Relaxed structures from a DFT study of interstitial C at the Σ5 (210)[001] symmetric tilt grain boundary in fluorite NiSi2

They can include metastable forms and reference structures, such as a clean host or a free molecule. Learned potentials proposed many of the starting structures, and made any amorphous part.

A slab (CNi84Si168), relaxed in r2SCAN with the first 42 atoms held:
253
Lattice="10.7722 0 0 5.3861 12.0437 0 0 0 38.74" pbc="T T F"
Si 4.012 5.509 17.195
Si 6.872 5.541 17.186
Si 9.374 5.605 17.165
Si 12.158 5.59 17.237
Si 12.091 11.531 17.195
Si 6.681 11.626 17.165
Si 9.465 11.612 17.237
Si 14.951 11.562 17.186
Ni 5.518 3.776 17.561
Ni 10.69 3.77 17.592
Ni 7.997 9.792 17.592
Ni 13.597 9.798 17.561
Si 9.658 1.778 18.172
Si 6.965 7.8 18.172
Si 6.601 1.78 18.279
Si 3.908 7.803 18.279
Si 2.777 2.06 18.673
Si 10.856 8.082 18.673
Si 12.164 4.05 19.293
Si 4.039 4.059 19.288
Ni 2.717 5.968 19.281
Si 9.471 10.072 19.293
Si 12.118 10.081 19.288
Ni 10.796 11.989 19.281
Si 9.286 4.133 19.361
Si 6.593 10.155 19.361
Si 6.804 3.947 19.474
Si 14.883 9.969 19.474
Ni 10.624 0.05 19.753
Ni 7.931 6.073 19.753
Si 1.223 1.742 20.458
Si 4.324 1.721 20.476
Ni 6.716 1.801 20.549
Si 9.167 1.834 20.487
Si 12.403 7.743 20.476
Ni 4.023 7.823 20.549
Si 9.302 7.764 20.458
Si 6.474 7.856 20.487
Ni 10.736 3.636 21.116
Ni 8.043 9.658 21.116
Ni 5.267 3.76 21.173
Ni 13.346 9.782 21.173
Si 9.518 1.741 6.509
Si 6.821 7.761 6.507
Si 1.122 2.017 6.761
Si 9.196 8.044 6.765
Ni 8.137 5.956 7.137
Ni 5.445 11.976 7.137
Si 9.696 4.139 7.479
Si 6.624 4.198 7.549
Si 7.006 10.159 7.478
Si 14.701 10.22 7.548
Si 4.1 4.18 7.629
Si 12.178 10.202 7.63
Ni 12.168 4.111 7.697
Ni 9.48 10.136 7.698
Ni 8.036 2.373 8.143
Ni 5.342 8.395 8.142
Ni 2.886 2.256 8.202
Ni 10.965 8.278 8.202
Si 12.218 6.394 8.549
Si 4.139 0.373 8.55
Si 6.696 0.513 8.589
Si 4.003 6.535 8.588
Si 1.441 0.543 8.798
Si 9.408 0.559 8.765
Si 6.714 6.582 8.765
Si 9.52 6.565 8.798
Ni 5.393 4.841 9.512
Ni 10.761 4.784 9.516
Ni 8.069 10.806 9.516
Ni 13.472 10.863 9.513
Si 1.409 3.009 9.841
Si 9.488 9.031 9.842
Si 6.737 3.009 9.899
Si 9.411 2.986 9.894
Si 4.043 9.031 9.899
Si 6.718 9.008 9.893
Si 4.093 2.994 9.951
Si 12.172 9.015 9.951
Ni 5.422 1.171 10.507
Ni 13.502 7.192 10.506
Ni 10.792 1.212 10.558
Ni 8.099 7.234 10.557
Si 4.044 5.436 11.184
Si 6.76 5.444 11.184
Si 9.427 5.429 11.175
Si 12.16 5.431 11.154
Si 6.734 11.451 11.175
Si 9.467 11.453 11.155
Si 12.123 11.458 11.184
Si 14.839 11.466 11.184
Ni 8.085 3.614 11.747
Ni 5.392 9.636 11.747
Ni 2.723 3.623 11.784
Ni 10.802 9.645 11.784
Si 1.362 1.841 12.322
Si 4.071 1.805 12.291
Si 6.748 1.802 12.296
Si 9.443 1.829 12.323
Si 4.055 7.824 12.296
Si 12.15 7.826 12.291
Si 6.749 7.851 12.322
Si 9.441 7.863 12.321
Ni 2.719 0.044 12.958
Ni 8.092 0.038 12.977
Ni 5.399 6.059 12.977
Ni 10.799 6.066 12.957
Si 6.737 4.25 13.523
Si 9.454 4.262 13.517
Si 6.761 10.284 13.517
Si 14.816 10.272 13.523
Si 4.058 4.249 13.58
Si 12.136 4.257 13.565
Si 9.443 10.279 13.565
Si 12.137 10.271 13.581
Ni 5.41 2.42 14.076
Ni 10.777 2.453 14.103
Ni 13.489 8.441 14.076
Ni 8.084 8.475 14.102
Si 1.378 0.692 14.747
Si 9.43 0.667 14.745
Si 6.737 6.689 14.745
Si 9.457 6.714 14.747
Si 6.757 0.648 14.755
Si 4.04 0.673 14.778
Si 4.064 6.669 14.755
Si 12.119 6.695 14.778
Ni 8.098 4.905 15.271
Ni 5.404 10.927 15.271
Ni 2.702 4.898 15.369
Ni 10.781 10.92 15.37
Si 4.079 3.054 15.94
Si 6.773 3.057 15.856
Si 9.421 3.099 15.859
Si 4.08 9.078 15.856
Si 6.728 9.121 15.859
Si 12.159 9.076 15.94
Si 12.106 3.089 15.955
Si 9.412 9.11 15.955
Ni 2.688 1.306 16.556
Ni 8.096 1.274 16.565
Ni 5.403 7.295 16.565
Ni 10.767 7.327 16.555
Si 12.159 5.448 21.503
Si 4 5.647 21.484
Si 9.461 11.472 21.506
Si 12.08 11.67 21.486
Si 9.383 5.47 21.585
Si 6.691 11.494 21.584
Si 6.713 5.463 21.668
Si 14.791 11.486 21.666
Ni 2.714 1.217 22.202
Ni 10.796 7.234 22.196
Ni 8.157 1.231 22.422
Ni 5.463 7.249 22.424
Si 1.352 3.012 22.845
Si 6.721 3.005 22.784
Si 9.436 9.031 22.839
Si 14.801 9.026 22.781
Si 4.016 3.034 22.878
Si 9.463 3.026 22.936
Si 6.769 9.048 22.93
Si 12.093 9.054 22.875
Ni 8.106 4.83 23.445
Ni 2.67 4.867 23.361
Ni 5.413 10.854 23.44
Ni 10.749 10.891 23.358
Si 1.386 0.598 24.021
Si 4.038 0.62 24.011
Si 9.471 6.616 24.017
Si 12.115 6.639 24.012
Si 6.734 0.593 24.071
Si 9.472 0.593 24.105
Si 4.042 6.612 24.077
Si 6.779 6.611 24.108
Ni 5.388 2.394 24.647
Ni 13.465 8.418 24.644
Ni 10.845 2.39 24.697
Ni 8.16 8.409 24.683
Si 4.046 4.213 25.194
Si 6.741 4.178 25.236
Si 12.161 4.217 25.218
Si 6.773 10.214 25.236
Si 9.461 10.245 25.21
Si 12.124 10.238 25.189
Si 14.815 10.207 25.223
Si 9.453 4.19 25.252
Ni 10.801 6.001 25.803
Ni 8.111 12.03 25.798
Ni 5.393 5.975 25.871
Ni 13.467 12.002 25.856
Si 4.048 7.797 26.449
Si 6.751 7.78 26.439
Si 12.141 7.797 26.438
Si 1.393 1.76 26.473
Si 4.074 1.771 26.452
Si 6.734 1.773 26.466
Si 9.436 1.755 26.455
Si 9.469 7.78 26.465
Ni 8.089 3.55 27.03
Ni 2.746 3.582 27.009
Ni 5.407 9.573 26.996
Ni 10.813 9.606 26.987
Si 9.422 5.376 27.599
Si 12.165 5.391 27.587
Si 6.726 11.403 27.586
Si 9.464 11.404 27.591
Si 6.734 5.337 27.691
Si 4.066 5.371 27.679
Si 12.137 11.39 27.661
Si 14.833 11.368 27.652
Ni 10.779 1.121 28.197
Ni 5.409 1.155 28.237
Ni 8.086 7.137 28.182
Ni 13.482 7.197 28.203
Si 1.334 2.933 28.798
Si 9.426 8.948 28.797
Si 4.04 2.935 28.902
Si 9.45 2.92 28.871
Si 6.744 8.914 28.851
Si 4.081 8.991 28.926
Si 12.117 8.978 28.879
Si 6.758 2.975 28.979
Ni 8.08 10.742 29.221
Ni 10.798 4.765 29.25
Ni 5.376 4.746 29.428
Ni 13.487 10.772 29.371
Si 3.958 0.474 29.986
Si 6.832 0.511 30.043
Si 4.077 6.548 30.007
Si 12.105 6.501 29.967
Si 9.485 0.491 30.103
Si 6.803 6.507 30.092
Si 1.229 0.354 30.22
Si 9.304 6.408 30.194
Ni 2.559 2.227 30.539
Ni 8.182 2.322 30.637
Ni 5.455 8.31 30.618
Ni 10.668 8.264 30.551
Si 9.585 4.101 31.197
Si 12.062 4.096 31.168
Si 6.884 10.091 31.183
Si 9.335 10.109 31.182
Si 12.156 10.158 31.237
Si 4.025 3.994 31.284
Ni 10.743 11.927 31.61
Ni 2.7 5.876 31.685
Si 6.5 1.867 32.082
Si 3.765 7.977 32.122
Si 4.111 1.73 32.254
Si 12.074 7.577 32.258
C 13.131 9.086 32.329

A slab (CNi84Si168), relaxed in r2SCAN with the first 42 atoms held:
253
Lattice="10.7722 0 0 5.3861 12.0437 0 0 0 38.74" pbc="T T F"
Si 4.012 5.509 17.195
Si 6.872 5.541 17.186
Si 9.374 5.605 17.165
Si 12.158 5.59 17.237
Si 12.091 11.531 17.195
Si 6.681 11.626 17.165
Si 9.465 11.612 17.237
Si 14.951 11.562 17.186
Ni 5.518 3.776 17.561
Ni 10.69 3.77 17.592
Ni 7.997 9.792 17.592
Ni 13.597 9.798 17.561
Si 9.658 1.778 18.172
Si 6.965 7.8 18.172
Si 6.601 1.78 18.279
Si 3.908 7.803 18.279
Si 2.777 2.06 18.673
Si 10.856 8.082 18.673
Si 12.164 4.05 19.293
Si 4.039 4.059 19.288
Ni 2.717 5.968 19.281
Si 9.471 10.072 19.293
Si 12.118 10.081 19.288
Ni 10.796 11.989 19.281
Si 9.286 4.133 19.361
Si 6.593 10.155 19.361
Si 6.804 3.947 19.474
Si 14.883 9.969 19.474
Ni 10.624 0.05 19.753
Ni 7.931 6.073 19.753
Si 1.223 1.742 20.458
Si 4.324 1.721 20.476
Ni 6.716 1.801 20.549
Si 9.167 1.834 20.487
Si 12.403 7.743 20.476
Ni 4.023 7.823 20.549
Si 9.302 7.764 20.458
Si 6.474 7.856 20.487
Ni 10.736 3.636 21.116
Ni 8.043 9.658 21.116
Ni 5.267 3.76 21.173
Ni 13.346 9.782 21.173
Si 9.518 1.741 6.508
Si 6.821 7.761 6.506
Si 1.121 2.018 6.762
Si 9.195 8.045 6.765
Ni 8.137 5.957 7.136
Ni 5.445 11.977 7.136
Si 9.697 4.139 7.478
Si 6.624 4.199 7.548
Si 7.007 10.159 7.477
Si 14.701 10.22 7.548
Si 4.101 4.18 7.63
Si 12.178 10.202 7.63
Ni 12.169 4.112 7.697
Ni 9.482 10.137 7.698
Ni 8.036 2.374 8.142
Ni 5.342 8.395 8.142
Ni 2.886 2.257 8.202
Ni 10.965 8.278 8.202
Si 4.14 0.374 8.55
Si 12.218 6.394 8.549
Si 6.696 0.514 8.59
Si 4.003 6.535 8.589
Si 1.441 0.544 8.798
Si 9.408 0.56 8.764
Si 6.715 6.583 8.764
Si 9.52 6.565 8.798
Ni 5.394 4.842 9.512
Ni 10.762 4.785 9.516
Ni 8.069 10.807 9.515
Ni 13.472 10.864 9.512
Si 1.409 3.009 9.841
Si 9.488 9.031 9.842
Si 6.737 3.01 9.899
Si 9.412 2.987 9.894
Si 4.044 9.032 9.899
Si 6.718 9.009 9.893
Si 4.093 2.995 9.951
Si 12.172 9.016 9.951
Ni 5.423 1.172 10.507
Ni 13.502 7.193 10.506
Ni 10.792 1.213 10.557
Ni 8.099 7.235 10.557
Si 4.044 5.437 11.184
Si 6.761 5.445 11.184
Si 9.428 5.43 11.175
Si 12.16 5.432 11.155
Si 6.735 11.451 11.174
Si 9.467 11.454 11.154
Si 12.123 11.459 11.184
Si 14.839 11.467 11.184
Ni 8.085 3.615 11.747
Ni 5.391 9.637 11.747
Ni 2.723 3.624 11.784
Ni 10.802 9.646 11.784
Si 1.362 1.842 12.321
Si 4.071 1.805 12.29
Si 6.748 1.803 12.296
Si 9.443 1.829 12.322
Si 4.055 7.825 12.296
Si 12.151 7.827 12.291
Si 6.749 7.851 12.322
Si 9.441 7.864 12.321
Ni 2.72 0.045 12.957
Ni 8.092 0.038 12.977
Ni 5.399 6.06 12.977
Ni 10.799 6.067 12.958
Si 6.737 4.251 13.523
Si 9.454 4.263 13.517
Si 6.761 10.285 13.516
Si 14.816 10.273 13.523
Si 4.058 4.249 13.581
Si 12.136 4.258 13.565
Si 9.443 10.28 13.565
Si 12.137 10.271 13.581
Ni 5.41 2.42 14.076
Ni 10.777 2.454 14.102
Ni 13.489 8.442 14.076
Ni 8.084 8.476 14.102
Si 1.378 0.693 14.746
Si 9.429 0.667 14.745
Si 6.737 6.689 14.745
Si 9.457 6.715 14.747
Si 6.756 0.648 14.756
Si 4.039 0.674 14.777
Si 4.064 6.67 14.755
Si 12.119 6.696 14.778
Ni 8.098 4.906 15.271
Ni 5.404 10.928 15.271
Ni 2.702 4.899 15.37
Ni 10.781 10.92 15.369
Si 4.079 3.054 15.94
Si 6.773 3.057 15.856
Si 9.421 3.099 15.859
Si 4.08 9.079 15.856
Si 6.728 9.121 15.858
Si 12.158 9.077 15.94
Si 12.106 3.088 15.955
Si 9.412 9.11 15.955
Ni 2.688 1.305 16.555
Ni 8.095 1.274 16.565
Ni 5.403 7.296 16.565
Ni 10.767 7.328 16.555
Si 12.154 5.45 21.507
Si 4.002 5.647 21.491
Si 9.464 11.471 21.506
Si 12.08 11.67 21.484
Si 9.384 5.472 21.583
Si 6.688 11.493 21.586
Si 6.711 5.465 21.664
Si 14.788 11.488 21.663
Ni 2.714 1.215 22.197
Ni 10.794 7.238 22.202
Ni 8.153 1.23 22.423
Ni 5.464 7.251 22.422
Si 1.355 3.013 22.843
Si 6.719 3.008 22.785
Si 9.435 9.037 22.841
Si 14.799 9.025 22.785
Si 4.012 3.037 22.876
Si 9.459 3.029 22.931
Si 6.766 9.051 22.93
Si 12.095 9.056 22.878
Ni 8.103 4.836 23.436
Ni 2.668 4.87 23.369
Ni 5.405 10.855 23.442
Ni 10.753 10.892 23.365
Si 1.384 0.598 24.016
Si 4.036 0.623 24.006
Si 9.462 6.622 24.02
Si 12.114 6.644 24.014
Si 6.73 0.6 24.078
Si 9.468 0.594 24.108
Si 4.045 6.616 24.076
Si 6.781 6.618 24.106
Ni 5.377 2.403 24.646
Ni 10.845 2.391 24.688
Ni 8.149 8.418 24.685
Ni 13.468 8.415 24.653
Si 4.048 4.223 25.2
Si 6.738 4.187 25.226
Si 9.454 4.191 25.232
Si 12.153 4.221 25.221
Si 6.761 10.218 25.242
Si 9.464 10.243 25.215
Si 12.13 10.239 25.194
Si 14.811 10.213 25.233
Ni 10.792 6.005 25.803
Ni 8.105 12.027 25.786
Ni 5.401 5.987 25.862
Ni 13.465 12.016 25.872
Si 4.062 1.772 26.446
Si 9.444 1.765 26.449
Si 1.395 1.764 26.461
Si 6.724 1.785 26.459
Si 4.053 7.801 26.47
Si 6.742 7.793 26.456
Si 9.462 7.789 26.458
Si 12.152 7.786 26.451
Ni 2.737 3.58 27.002
Ni 8.091 3.56 26.996
Ni 5.392 9.591 27.012
Ni 10.821 9.595 26.995
Si 9.407 5.388 27.587
Si 12.169 5.386 27.582
Si 6.733 11.41 27.589
Si 9.464 11.406 27.571
Si 6.741 5.34 27.7
Si 4.072 5.361 27.662
Si 12.148 11.38 27.672
Si 14.845 11.388 27.664
Ni 5.391 1.147 28.217
Ni 10.805 1.144 28.187
Ni 8.072 7.176 28.198
Ni 13.496 7.167 28.225
Si 9.439 2.916 28.827
Si 1.331 2.96 28.832
Si 9.426 8.987 28.809
Si 12.195 8.993 28.841
Si 4.001 2.915 28.898
Si 6.759 2.944 28.932
Si 6.76 8.958 28.856
Si 4.111 8.965 28.993
Ni 10.787 4.774 29.243
Ni 8.099 10.788 29.227
Ni 5.364 4.689 29.389
Ni 13.519 10.766 29.387
Si 9.516 6.61 29.937
Si 3.961 0.516 30.012
Si 6.821 0.499 30.002
Si 4.154 6.504 30.038
Si 12.091 6.526 30.015
Si 9.513 0.473 30.089
Si 1.232 0.355 30.246
Si 6.846 6.313 30.237
Ni 10.792 8.398 30.515
Ni 2.528 2.263 30.598
Ni 8.181 2.267 30.588
Ni 5.568 8.255 30.629
C 8.383 5.725 31.044
Si 9.337 4.165 31.107
Si 4.049 4.027 31.246
Si 11.951 4.143 31.198
Si 6.924 10.081 31.188
Si 9.386 10.168 31.166
Si 12.179 10.156 31.255
Ni 2.698 5.879 31.646
Ni 10.778 11.981 31.632
Si 6.471 1.976 31.985
Si 3.932 7.808 32.117
Si 12.329 7.87 32.21
Si 4.116 1.776 32.286
